Relaxed surfaces of FeNiPt6 (P4/mmm)

Miller indices refer to the conventional cell with roughly a = 3.9 Å, c = 7.7 Å. A slab's termination, or an adsorbate's site, needn't be the most stable one. Unless it was free, the lattice is the bulk crystal's, which may come from another functional.

A (112) slab (5 Fe, 5 Ni and 30 Pt atoms, net moment 32.4 μB), relaxed in r2SCAN:
40
Lattice="5.4779 0 0 0 9.4638 0 0 0 23.1623" pbc="T T F"
Pt 1.382 0.773 7.133
Pt 4.096 0.773 7.133
Pt 1.351 5.51 7.101
Pt 4.126 5.51 7.101
Pt 0 7.84 7.083
Ni 0 3.123 7.178
Pt 2.739 3.105 7.15
Fe 2.739 7.885 7.204
Ni 2.739 1.552 9.314
Fe 0 6.293 9.255
Pt 0 1.546 9.401
Pt 1.367 3.939 9.378
Pt 4.111 3.939 9.378
Pt 2.739 6.286 9.359
Pt 1.361 8.642 9.359
Pt 4.117 8.642 9.359
Pt 1.369 2.351 11.589
Pt 4.109 2.351 11.589
Pt 0 4.708 11.581
Fe 2.739 4.708 11.581
Pt 1.369 7.065 11.574
Pt 4.109 7.065 11.574
Ni 0 9.44 11.581
Pt 2.739 9.44 11.581
Pt 1.361 0.773 13.803
Pt 4.117 0.773 13.803
Pt 2.739 3.13 13.803
Pt 1.367 5.476 13.784
Pt 4.111 5.476 13.784
Pt 0 7.87 13.762
Ni 2.739 7.863 13.848
Fe 0 3.123 13.908
Fe 2.739 1.53 15.958
Ni 0 6.292 15.984
Pt 2.739 6.31 16.012
Pt 1.382 8.642 16.029
Pt 4.096 8.642 16.029
Pt 0 1.575 16.079
Pt 1.351 3.905 16.061
Pt 4.126 3.905 16.061

A (113) slab (12 Fe, 12 Ni and 72 Pt atoms, net moment 76 μB), relaxed in r2SCAN:
96
Lattice="5.4779 0 0 0 22.5454 0 0 0 25.4705" pbc="T T F"
Pt 0 14.107 7.262
Ni 0 2.866 7.361
Pt 1.382 16.397 7.636
Pt 4.096 16.397 7.636
Pt 1.365 5.074 7.663
Pt 4.113 5.074 7.663
Pt 0 7.331 8.001
Pt 2.739 18.619 8.035
Fe 2.739 7.323 8.155
Fe 0 18.615 8.175
Pt 1.373 9.614 8.52
Pt 4.105 9.614 8.52
Pt 1.353 20.914 8.541
Pt 4.125 20.914 8.541
Pt 0 0.654 8.837
Ni 0 11.923 8.91
Ni 2.739 0.611 8.965
Pt 2.739 11.842 8.986
Pt 1.398 2.907 9.413
Pt 4.08 2.907 9.413
Pt 1.38 14.195 9.463
Pt 4.098 14.195 9.463
Fe 0 5.308 9.876
Fe 2.739 16.59 9.87
Pt 2.739 5.225 9.977
Pt 0 16.53 9.979
Pt 1.362 7.585 10.397
Pt 4.116 7.585 10.397
Pt 1.371 18.878 10.421
Pt 4.107 18.878 10.421
Ni 2.739 9.919 10.82
Ni 0 21.214 10.835
Pt 0 9.915 10.89
Pt 2.739 21.183 10.9
Pt 1.372 0.98 11.317
Pt 4.106 0.98 11.317
Pt 1.366 12.243 11.352
Pt 4.112 12.243 11.352
Pt 0 3.275 11.804
Fe 2.739 3.285 11.835
Fe 0 14.541 11.801
Pt 2.739 14.556 11.775
Pt 1.366 5.588 12.272
Pt 4.111 5.588 12.272
Pt 1.374 16.87 12.269
Pt 4.104 16.87 12.269
Ni 0 7.916 12.726
Pt 2.739 7.934 12.713
Ni 2.739 19.206 12.745
Pt 0 19.188 12.758
Pt 1.365 10.253 13.201
Pt 4.113 10.253 13.201
Pt 1.373 21.534 13.199
Pt 4.105 21.534 13.199
Fe 0 1.292 13.636
Pt 2.739 1.302 13.666
Pt 0 12.566 13.696
Fe 2.739 12.581 13.67
Pt 1.373 14.879 14.119
Pt 4.105 14.879 14.119
Pt 1.367 3.597 14.154
Pt 4.111 3.597 14.154
Pt 0 5.939 14.571
Ni 2.739 5.908 14.635
Pt 2.739 17.207 14.581
Ni 0 17.203 14.65
Pt 1.368 8.244 15.049
Pt 4.11 8.244 15.049
Pt 1.377 19.538 15.073
Pt 4.101 19.538 15.073
Pt 2.739 10.593 15.491
Pt 0 21.897 15.493
Fe 0 10.532 15.6
Fe 2.739 21.814 15.595
Pt 1.359 12.927 16.007
Pt 4.119 12.927 16.007
Pt 1.341 1.67 16.058
Pt 4.137 1.67 16.058
Ni 0 3.966 16.506
Pt 0 15.28 16.485
Pt 2.739 3.922 16.634
Ni 2.739 15.199 16.561
Pt 1.386 6.208 16.93
Pt 4.092 6.208 16.93
Pt 1.366 17.508 16.95
Pt 4.112 17.508 16.95
Fe 2.739 8.507 17.296
Fe 0 19.8 17.316
Pt 0 8.503 17.435
Pt 2.739 19.791 17.469
Pt 1.357 10.726 17.835
Pt 4.121 10.726 17.835
Pt 1.374 22.048 17.807
Pt 4.104 22.048 17.807
Ni 2.739 1.711 18.11
Pt 2.739 13.015 18.209

A (111) slab (8 Fe, 8 Ni and 48 Pt atoms, net moment 51.8 μB), relaxed in r2SCAN:
64
Lattice="5.4779 0 0 0 16.3778 0 0 0 24.5449" pbc="T T F"
Fe 0 16.213 7.325
Pt 2.739 16.231 7.271
Pt 1.328 5.8 7.835
Pt 4.15 5.8 7.835
Pt 1.391 14.013 7.802
Pt 4.087 14.013 7.802
Ni 0 3.638 8.421
Pt 2.739 3.571 8.425
Pt 0 11.802 8.473
Ni 2.739 11.813 8.491
Pt 1.351 1.398 8.951
Pt 4.127 1.398 8.951
Pt 1.351 9.594 9.038
Pt 4.127 9.594 9.038
Fe 0 7.324 9.545
Pt 2.739 7.331 9.585
Fe 2.739 15.426 9.697
Pt 0 15.469 9.729
Pt 1.379 5.007 10.362
Pt 4.099 5.007 10.362
Pt 1.366 13.207 10.422
Pt 4.112 13.207 10.422
Pt 0 2.694 10.997
Ni 2.739 2.682 10.953
Ni 0 10.903 10.971
Pt 2.739 10.919 11.034
Pt 1.366 0.435 11.642
Pt 4.112 0.435 11.642
Pt 1.373 8.614 11.584
Pt 4.105 8.614 11.584
Pt 0 6.35 12.235
Fe 2.739 6.373 12.182
Pt 2.739 14.553 12.31
Fe 0 14.53 12.362
Pt 1.373 4.089 12.903
Pt 4.105 4.089 12.903
Pt 1.366 12.289 12.961
Pt 4.112 12.289 12.961
Pt 2.739 1.83 13.548
Pt 0 9.983 13.511
Ni 0 1.843 13.592
Ni 2.739 9.999 13.574
Pt 1.373 7.695 14.123
Pt 4.105 7.695 14.123
Pt 1.36 15.895 14.183
Pt 4.118 15.895 14.183
Pt 2.739 5.434 14.816
Fe 0 5.476 14.848
Pt 0 13.571 14.96
Fe 2.739 13.578 15
Pt 1.388 11.308 15.507
Pt 4.09 11.308 15.507
Pt 1.388 3.127 15.594
Pt 4.09 3.127 15.594
Ni 2.739 0.887 16.123
Pt 0 0.954 16.12
Ni 0 9.089 16.054
Pt 2.739 9.101 16.072
Pt 1.348 6.889 16.743
Pt 4.13 6.889 16.743
Pt 1.411 15.102 16.71
Pt 4.067 15.102 16.71
Fe 2.739 4.69 17.22
Pt 0 4.671 17.273
